Relaxed structures from a DFT study of self-trapped holes (a peroxide at charge +2) in amorphous In-Ga-Zn oxide (In:Ga:Zn = 3:1:2)

They can include metastable forms and reference structures, such as a clean host or a free molecule. Learned potentials proposed many of the starting structures, and made any amorphous part.

A periodic cell (Ga12In36O96Zn24, charge +2), relaxed in r2SCAN:
168
Lattice="12.9662 0 0 0 12.9662 0 0 0 12.9662" pbc="T T T"
Zn 4.527 7.008 0.018
O 6.824 8.66 0.118
Ga 0.694 0.482 0.152
Ga 8.914 11.721 0.23
In 10.528 2.033 0.448
O 8.755 3.019 0.567
In 12.126 5.392 0.68
Zn 7.317 1.765 0.755
O 1.047 4.515 0.878
O 5.955 5.849 0.901
Zn 3.973 0.157 0.969
Zn 8.751 4.829 1.113
O 4.925 11.208 1.053
O 12.664 12.237 1.123
In 10.871 9.267 1.24
O 2.134 0.633 1.275
O 7.646 12.85 1.406
Zn 4.919 4.322 1.501
In 0.713 10.485 1.521
In 3.536 9.714 1.672
O 5.976 2.71 1.76
O 11.767 7.271 1.792
O 4.511 7.947 1.791
O 1.572 8.46 1.8
O 9.755 11.157 1.81
In 6.882 7.63 1.907
O 10.611 4.708 1.985
O 9.106 8.382 2.007
O 10.371 1.318 2.508
Ga 1.759 4.311 2.573
O 3.435 5.042 2.614
O 8.174 5.908 2.588
In 6.047 11.857 2.7
In 11.373 12.265 2.814
O 4.339 0.421 2.923
Zn 0.441 7.314 2.909
O 6.913 9.841 2.944
O 12.033 10.146 2.909
O 2.291 10.948 2.933
In 10.087 6.756 3.002
Zn 8.689 0.453 3.119
Zn 10.146 3.238 3.165
In 2.07 0.282 3.314
O 0.511 5.384 3.4
O 1.73 2.606 3.54
In 5.547 2 3.635
In 4.016 6.769 3.614
In 8.936 10.021 3.589
O 6.12 7.045 3.851
O 0.004 0.023 4.075
O 6.944 0.424 4.051
O 8.51 3.327 4.234
In 7.128 5.055 4.162
O 9.689 12.02 4.237
Zn 2.009 9.502 4.352
O 5.463 3.845 4.53
O 10.074 8.484 4.564
O 3.807 8.676 4.644
O 5.242 11.148 4.647
O 10.844 5.831 4.681
O 0.57 8.186 4.688
In 6.004 9.096 4.727
O 11.362 3.276 4.834
Ga 12.429 4.835 4.808
Zn 11.863 9.344 4.752
Zn 12.264 1.628 4.857
O 1.099 2.836 4.878
O 2.427 0.248 5.391
O 7.774 10.361 5.547
O 3.574 6.126 5.595
In 6.76 12.21 5.819
O 8.08 5.618 5.92
O 1.722 10.654 5.883
In 3.631 11.554 5.879
In 9.493 3.83 5.976
O 11.679 10.735 6.11
In 4.28 4.33 6.28
O 0.258 5.551 6.291
In 10.208 7.014 6.261
In 10.014 11.989 6.323
In 0.321 12.171 6.269
Ga 0.552 7.353 6.401
O 11.554 0.565 6.473
In 2.209 1.922 6.627
O 6.152 8.046 6.561
O 4.308 2.28 6.701
O 8.321 0.165 6.814
In 4.02 7.851 6.805
O 11.905 8.059 6.984
O 5.11 12.549 7.08
Ga 7.092 6.514 7.224
Zn 7.963 9.453 7.238
O 10.357 5.139 7.297
O 3.845 10.043 7.436
O 5.677 5.179 7.52
O 8.793 7.764 7.512
O 1.945 7.92 7.47
O 2.163 3.768 7.586
O 9.837 2.534 7.725
Zn 1.907 9.865 7.803
O 0.919 0.731 7.851
Zn 11.85 1.721 8.025
Zn 0.481 4.735 8.031
O 9.593 10.615 8.039
In 11.551 9.773 8.179
Ga 8.631 1.228 8.265
In 5.287 1.351 8.318
O 0.386 10.913 8.276
O 7.155 2.248 8.729
O 6.74 10.098 8.686
Ga 10.366 4.214 8.849
O 12.132 3.542 8.919
O 4.383 7.547 8.886
In 4.89 11.126 8.895
O 7.183 6.603 9.116
O 0.568 6.218 9.296
Zn 2.648 3.41 9.405
Zn 9.093 7.311 9.411
In 5.294 5.581 9.543
O 9.038 0.027 9.648
In 2.452 7.081 9.645
O 5.881 12.766 9.617
In 0.495 12.451 9.672
In 8.357 10.9 9.825
O 3.958 2 9.865
O 10.486 5.968 9.894
O 11.472 8.578 9.923
O 2.931 11.598 9.859
O 11.845 1.11 9.952
O 3.311 5.143 10.049
In 6.166 8.399 9.982
Ga 12.11 6.869 10.235
O 9.267 3.596 10.254
O 11.572 11.478 10.3
Ga 7.583 2.967 10.398
O 8.293 8.805 10.42
O 1.835 8.868 10.538
Ga 10.568 0.002 10.704
Zn 3.203 0.345 10.837
O 1.503 3.296 10.943
O 6.28 4.201 10.88
O 4.884 9.966 10.929
In 12.515 2.868 10.986
Ga 3.005 10.184 11.103
O 5.53 6.893 11.288
O 1.358 0.137 11.429
Zn 11.452 9.889 11.358
Zn 6.38 12.93 11.435
Zn 9.785 5.038 11.514
O 6.963 1.803 11.718
In 4.947 2.619 11.703
O 7.543 11.433 11.849
O 12.703 6.656 11.998
In 2.282 4.783 12.132
Zn 6.847 5.745 12.129
O 4.592 0.554 12.203
O 11.257 4.03 12.23
O 2.732 6.804 12.25
Zn 8.563 8.401 12.328
O 9.935 0.176 12.429
O 8.694 6.223 12.53
O 9.797 9.966 12.457
In 1.182 8.15 12.574
Zn 6 10.297 12.604
O 12.463 1.812 12.839
O 3.875 3.765 12.926
O 12.562 9.514 12.918
O 2.434 10.166 12.872

A periodic cell (Ga12In36O96Zn24, charge +2), relaxed in HSE06:
168
Lattice="12.9662 0 0 0 12.9662 0 0 0 12.9662" pbc="T T T"
Zn 4.522 7.004 0.04
Ga 0.707 0.469 0.139
O 6.833 8.654 0.143
Ga 8.923 11.716 0.226
In 10.545 1.986 0.465
Zn 7.324 1.767 0.742
O 8.8 2.982 0.676
In 12.126 5.386 0.678
O 1.032 4.505 0.905
O 5.948 5.849 0.906
Zn 3.977 0.147 0.967
Zn 8.778 4.833 1.109
O 4.933 11.192 1.064
O 12.687 12.226 1.126
In 10.882 9.273 1.249
O 2.134 0.618 1.279
O 7.646 12.837 1.397
Zn 4.898 4.319 1.488
In 0.723 10.475 1.519
O 5.966 2.706 1.734
In 3.531 9.712 1.664
O 11.767 7.271 1.789
O 4.514 7.963 1.819
O 1.569 8.472 1.804
O 9.764 11.17 1.812
In 6.879 7.616 1.913
O 10.625 4.729 1.994
O 9.125 8.39 2.012
O 10.407 1.29 2.522
Ga 1.754 4.323 2.594
O 3.436 5.04 2.641
O 8.182 5.919 2.587
In 6.045 11.847 2.704
In 11.402 12.251 2.819
O 4.365 0.421 2.914
Zn 0.434 7.331 2.916
O 12.04 10.148 2.903
O 2.298 10.943 2.922
In 10.093 6.763 2.994
O 6.925 9.848 2.962
Zn 8.716 0.388 3.09
Zn 10.142 3.232 3.151
In 2.079 0.29 3.313
O 0.518 5.403 3.422
In 5.59 1.984 3.596
O 1.712 2.618 3.552
In 4.036 6.766 3.618
In 8.94 10.014 3.587
O 6.131 7.046 3.847
O 6.961 0.406 4.04
O 0.02 0.021 4.085
O 8.523 3.348 4.237
In 7.155 5.06 4.157
O 9.713 11.985 4.241
Zn 2.025 9.52 4.365
O 5.519 3.809 4.519
O 10.073 8.494 4.566
O 5.243 11.149 4.647
O 10.83 5.854 4.68
O 0.572 8.212 4.697
O 3.813 8.659 4.659
In 6.002 9.102 4.724
O 11.359 3.293 4.829
Ga 12.41 4.856 4.804
Zn 11.856 9.356 4.758
Zn 12.262 1.637 4.852
O 1.097 2.825 4.863
O 2.484 0.292 5.364
O 7.762 10.359 5.548
O 3.629 6.107 5.599
In 6.773 12.207 5.806
O 8.057 5.605 5.929
O 1.747 10.71 5.876
In 3.653 11.6 5.88
In 9.493 3.836 5.971
O 11.692 10.75 6.124
In 4.367 4.325 6.248
O 0.233 5.57 6.288
In 10.204 7.022 6.261
In 10.027 11.987 6.322
In 0.317 12.181 6.273
Ga 0.536 7.365 6.398
O 11.55 0.574 6.47
O 6.147 8.047 6.547
In 2.192 1.935 6.619
O 4.277 2.321 6.746
O 8.335 0.14 6.809
In 4.027 7.854 6.789
O 11.891 8.074 6.975
O 5.141 12.572 7.067
Ga 7.081 6.519 7.223
Zn 7.962 9.455 7.237
O 10.336 5.142 7.291
O 1.947 7.939 7.442
O 3.861 10.07 7.417
O 5.687 5.175 7.545
O 8.784 7.756 7.501
O 2.066 3.719 7.627
O 9.804 2.537 7.713
O 0.935 0.683 7.826
Zn 1.924 9.894 7.769
Zn 11.807 1.728 8.028
Zn 0.434 4.733 8.028
O 9.609 10.608 8.045
In 11.56 9.771 8.183
Ga 8.617 1.215 8.253
In 5.257 1.357 8.323
O 0.386 10.896 8.294
O 7.135 2.215 8.723
O 6.745 10.107 8.7
Ga 10.34 4.226 8.844
O 12.086 3.543 8.933
O 4.368 7.556 8.863
In 4.892 11.118 8.893
O 7.157 6.63 9.113
O 0.534 6.249 9.258
Zn 2.631 3.426 9.424
Zn 9.071 7.312 9.404
In 5.264 5.606 9.546
O 9.037 0.011 9.635
In 2.421 7.08 9.567
O 5.795 12.78 9.632
In 0.49 12.452 9.664
In 8.372 10.88 9.823
O 11.841 1.11 9.944
O 3.944 2.012 9.875
O 10.476 5.982 9.892
O 11.484 8.591 9.925
O 2.941 11.555 9.869
O 3.283 5.184 10.041
In 6.16 8.4 9.979
O 9.225 3.621 10.229
Ga 12.1 6.878 10.238
O 11.583 11.49 10.316
Ga 7.547 2.987 10.365
O 8.285 8.806 10.429
O 1.87 8.804 10.577
Ga 10.565 0.002 10.693
Zn 3.23 0.311 10.828
O 1.46 3.352 10.95
O 6.244 4.205 10.856
O 4.899 9.951 10.928
In 12.498 2.866 10.988
Ga 3.021 10.146 11.106
O 5.514 6.909 11.284
O 1.365 0.138 11.408
Zn 11.469 9.896 11.368
Zn 6.4 12.946 11.417
Zn 9.796 5.03 11.5
O 6.963 1.83 11.708
In 4.937 2.61 11.697
O 7.554 11.434 11.836
O 12.696 6.649 11.996
Zn 6.823 5.753 12.123
O 4.603 0.559 12.206
O 11.252 4.017 12.238
In 2.267 4.782 12.159
Zn 8.561 8.412 12.338
O 9.932 0.172 12.415
O 2.714 6.766 12.377
O 8.679 6.184 12.525
O 9.809 9.962 12.471
In 1.184 8.128 12.588
Zn 6.013 10.291 12.607
O 12.456 1.781 12.816
O 3.869 3.76 12.906
O 12.571 9.5 12.929
O 2.446 10.154 12.869

A periodic cell (Ga12In36O96Zn24, charge +1, net moment 1 μB), relaxed in r2SCAN:
168
Lattice="12.9662 0 0 0 12.9662 0 0 0 12.9662" pbc="T T T"
Zn 4.521 6.996 0.042
Ga 0.672 0.453 0.103
O 6.824 8.647 0.121
Ga 8.945 11.754 0.211
In 10.524 2.039 0.388
O 8.755 3.051 0.489
Zn 7.323 1.795 0.741
In 12.126 5.407 0.657
Zn 3.956 0.066 0.913
O 1 4.467 0.867
O 5.945 5.836 0.902
Zn 8.711 4.838 1.107
O 4.939 11.194 1.051
O 12.627 12.264 1.133
O 2.129 0.528 1.207
In 10.904 9.341 1.247
O 7.642 12.879 1.382
Zn 4.876 4.325 1.506
In 0.748 10.548 1.518
In 3.539 9.705 1.695
O 6.056 2.799 1.785
O 11.777 7.317 1.762
O 4.527 7.946 1.817
O 1.571 8.504 1.81
O 9.765 11.222 1.819
O 10.582 4.769 1.942
In 6.852 7.631 1.913
O 9.113 8.431 1.953
O 10.345 1.333 2.436
Ga 1.694 4.207 2.577
O 3.382 4.992 2.629
O 8.153 5.941 2.576
In 6.039 11.891 2.69
O 4.372 0.48 2.844
In 10.07 6.802 2.93
Zn 0.464 7.342 2.884
O 6.91 9.86 2.941
O 12.054 10.207 2.914
O 2.323 10.965 2.927
In 11.408 12.346 2.881
Zn 8.697 0.451 3.096
Zn 10.177 3.237 3.092
In 2.101 0.506 3.275
O 0.496 5.433 3.342
O 1.468 2.609 3.489
In 5.571 2.029 3.62
In 3.993 6.731 3.611
In 8.933 10.066 3.566
O 6.103 7.043 3.86
O 6.953 0.439 4.038
O 0.001 0.129 4.168
O 8.542 3.363 4.194
In 7.13 5.068 4.167
Zn 2.01 9.544 4.341
O 9.702 12.052 4.26
O 10.058 8.521 4.53
Zn 12.867 2.044 4.623
O 11.438 3.345 4.644
O 5.476 3.847 4.565
O 10.748 5.878 4.645
O 3.795 8.666 4.622
O 5.223 11.178 4.629
Ga 12.353 4.973 4.723
O 0.568 8.214 4.683
In 5.974 9.116 4.706
Zn 11.864 9.354 4.717
O 2.535 0.416 5.307
O 7.775 10.383 5.546
O 3.598 6.122 5.602
O 1.714 10.735 5.844
In 6.748 12.225 5.803
In 9.572 3.861 5.897
O 8.084 5.633 5.929
In 3.601 11.665 5.853
O 11.67 10.699 6.093
O 0.286 5.559 6.2
In 10.146 7.051 6.234
In 0.289 12.215 6.25
In 4.265 4.314 6.315
Ga 0.535 7.362 6.389
In 9.965 11.909 6.367
O 0.214 2.404 6.543
O 6.169 8.064 6.547
O 8.308 0.171 6.797
O 4.339 2.265 6.752
In 4.03 7.869 6.776
In 2.245 1.83 6.865
O 11.528 0.219 7.014
O 11.872 8.027 6.966
O 5.119 12.546 7.083
O 10.406 5.155 7.249
Ga 7.082 6.513 7.238
Zn 7.892 9.435 7.23
O 1.945 7.934 7.429
O 3.85 10.062 7.365
O 5.676 5.187 7.537
O 8.772 7.769 7.532
O 2.317 3.857 7.591
O 9.861 2.561 7.657
Zn 1.928 9.911 7.729
O 1.412 0.232 7.906
Zn 11.833 1.877 7.885
Zn 0.476 4.628 7.886
O 9.552 10.557 8.053
Ga 8.667 1.245 8.224
In 11.52 9.73 8.174
In 5.328 1.334 8.335
O 0.365 10.711 8.366
O 7.185 2.252 8.712
O 6.717 10.084 8.694
Ga 10.349 4.274 8.831
O 12.108 3.608 8.949
O 4.369 7.557 8.862
In 4.875 11.116 8.872
O 7.175 6.619 9.134
O 0.522 6.191 9.173
Zn 2.686 3.471 9.432
Zn 9.096 7.359 9.438
In 2.393 7.08 9.513
O 9.045 0.045 9.61
In 5.273 5.605 9.551
In 0.477 12.369 9.62
O 5.93 12.73 9.601
In 8.33 10.925 9.819
O 11.889 1.134 9.863
O 3.954 1.992 9.853
O 10.459 5.972 9.884
O 11.422 8.541 9.934
O 2.986 11.524 9.891
In 6.167 8.4 10.01
O 3.285 5.208 10.1
O 9.255 3.604 10.216
Ga 12.112 6.84 10.194
O 11.55 11.48 10.298
Ga 7.574 2.97 10.388
O 8.283 8.829 10.453
Ga 10.593 0.042 10.63
O 1.885 8.778 10.6
Zn 3.17 0.316 10.799
O 1.523 3.292 10.935
O 6.259 4.196 10.867
In 12.529 2.865 10.956
O 4.921 9.936 10.957
Ga 3.042 10.127 11.124
O 5.508 6.89 11.299
Zn 11.46 9.885 11.346
O 1.332 0.079 11.389
Zn 6.37 12.921 11.433
Zn 9.774 5.021 11.512
O 6.95 1.802 11.705
In 4.931 2.599 11.695
O 7.555 11.443 11.852
O 12.728 6.635 11.951
Zn 6.835 5.744 12.126
O 4.579 0.528 12.161
O 11.261 4.025 12.206
In 2.265 4.777 12.168
O 9.937 0.204 12.362
Zn 8.583 8.426 12.366
O 8.683 6.222 12.512
O 2.709 6.757 12.461
O 9.816 9.999 12.465
In 1.184 8.139 12.596
Zn 6.023 10.295 12.613
O 12.462 1.798 12.79
O 3.86 3.724 12.933
O 12.59 9.546 12.908
O 2.46 10.169 12.883

A periodic cell (Ga12In36O96Zn24, charge +1, net moment 1 μB), relaxed in HSE06:
168
Lattice="12.9662 0 0 0 12.9662 0 0 0 12.9662" pbc="T T T"
Zn 4.508 6.994 0.038
Ga 0.683 0.443 0.1
O 6.825 8.641 0.147
Ga 8.949 11.744 0.215
In 10.552 1.995 0.424
O 8.808 3.007 0.611
Zn 7.333 1.792 0.742
In 12.118 5.414 0.656
Zn 3.968 0.052 0.911
O 1.002 4.513 0.873
O 5.929 5.837 0.898
Zn 8.743 4.841 1.105
O 4.947 11.179 1.064
O 12.646 12.25 1.131
O 2.137 0.505 1.212
In 10.909 9.333 1.25
O 7.644 12.862 1.387
Zn 4.863 4.318 1.495
In 0.754 10.533 1.514
In 3.534 9.695 1.679
O 6.042 2.788 1.769
O 11.767 7.312 1.77
O 4.509 7.943 1.825
O 1.564 8.491 1.779
O 9.766 11.221 1.826
In 6.838 7.608 1.914
O 10.598 4.784 1.958
O 9.126 8.431 1.956
O 10.391 1.308 2.472
Ga 1.693 4.228 2.578
O 3.387 4.993 2.647
O 8.152 5.941 2.581
In 6.039 11.876 2.697
O 4.397 0.48 2.839
In 10.065 6.804 2.934
Zn 0.458 7.352 2.881
O 12.06 10.193 2.899
O 2.327 10.924 2.913
In 11.428 12.31 2.878
O 6.915 9.859 2.957
Zn 8.726 0.387 3.081
Zn 10.164 3.24 3.096
In 2.127 0.525 3.27
O 1.452 2.606 3.441
O 0.514 5.444 3.372
In 5.61 2.014 3.597
In 4.003 6.726 3.621
In 8.931 10.048 3.568
O 6.101 7.038 3.852
O 6.965 0.42 4.035
O 0.032 0.098 4.145
O 8.551 3.377 4.209
In 7.139 5.067 4.168
O 9.721 12.006 4.266
Zn 2.019 9.55 4.36
Zn 12.813 2.015 4.481
O 10.049 8.513 4.528
O 5.508 3.815 4.564
O 10.747 5.896 4.648
O 3.799 8.647 4.639
O 5.223 11.175 4.629
O 11.45 3.361 4.653
Ga 12.347 4.994 4.728
O 0.57 8.218 4.689
In 5.97 9.116 4.707
Zn 11.854 9.347 4.709
O 2.616 0.452 5.279
O 7.748 10.368 5.542
O 3.62 6.106 5.608
O 1.732 10.78 5.841
In 3.62 11.68 5.85
In 6.76 12.215 5.797
In 9.555 3.863 5.911
O 8.058 5.62 5.932
O 11.673 10.672 6.097
O 0.268 5.558 6.223
In 10.15 7.054 6.237
In 4.302 4.311 6.303
In 0.252 12.191 6.261
Ga 0.531 7.364 6.389
In 9.997 11.915 6.371
O 0.206 2.269 6.456
O 6.148 8.058 6.534
O 8.317 0.139 6.802
O 4.346 2.298 6.799
In 4.023 7.869 6.774
O 11.526 0.253 6.946
In 2.288 1.801 6.858
O 11.869 8.009 6.98
O 5.138 12.56 7.073
O 10.378 5.161 7.245
Ga 7.066 6.52 7.228
Zn 7.903 9.444 7.23
O 1.945 7.948 7.418
O 3.855 10.083 7.36
O 5.67 5.19 7.547
O 8.762 7.763 7.512
O 2.227 3.787 7.584
O 9.808 2.577 7.657
Zn 1.928 9.929 7.719
O 1.365 0.266 7.889
Zn 11.749 1.866 7.944
Zn 0.472 4.696 7.96
O 9.569 10.554 8.058
Ga 8.653 1.229 8.217
In 11.534 9.724 8.159
In 5.323 1.33 8.348
O 0.359 10.74 8.361
O 7.174 2.226 8.719
O 6.726 10.091 8.704
Ga 10.343 4.295 8.831
O 4.363 7.572 8.853
In 4.883 11.111 8.865
O 12.086 3.629 8.963
O 7.154 6.641 9.12
O 0.529 6.244 9.205
Zn 2.681 3.47 9.428
Zn 9.072 7.361 9.422
In 5.263 5.62 9.548
In 2.406 7.096 9.526
O 9.045 0.032 9.608
In 0.457 12.393 9.622
O 5.888 12.734 9.609
In 8.346 10.907 9.818
O 11.877 1.141 9.904
O 3.953 1.996 9.86
O 10.456 5.998 9.881
O 11.438 8.572 9.928
O 3.007 11.516 9.889
In 6.162 8.404 10.003
O 3.283 5.219 10.064
O 9.23 3.636 10.201
Ga 12.102 6.872 10.206
O 11.56 11.5 10.319
Ga 7.559 2.99 10.366
O 8.275 8.828 10.46
Ga 10.584 0.042 10.644
O 1.897 8.78 10.609
Zn 3.191 0.3 10.804
O 6.239 4.2 10.846
O 1.486 3.344 10.924
In 12.512 2.877 10.965
O 4.929 9.927 10.956
Ga 3.053 10.126 11.123
O 5.504 6.902 11.288
O 1.339 0.08 11.379
Zn 11.469 9.9 11.354
Zn 6.398 12.942 11.419
Zn 9.791 5.026 11.498
O 6.958 1.832 11.704
In 4.932 2.598 11.687
O 7.565 11.444 11.844
O 12.693 6.662 11.966
Zn 6.817 5.751 12.122
O 4.597 0.541 12.166
O 11.259 4.024 12.219
In 2.26 4.777 12.165
O 9.933 0.2 12.373
O 2.697 6.752 12.433
Zn 8.573 8.44 12.378
O 8.671 6.184 12.515
O 9.822 9.997 12.479
In 1.18 8.136 12.591
Zn 6.032 10.29 12.613
O 12.475 1.794 12.797
O 3.859 3.731 12.905
O 12.591 9.541 12.916
O 2.471 10.17 12.878
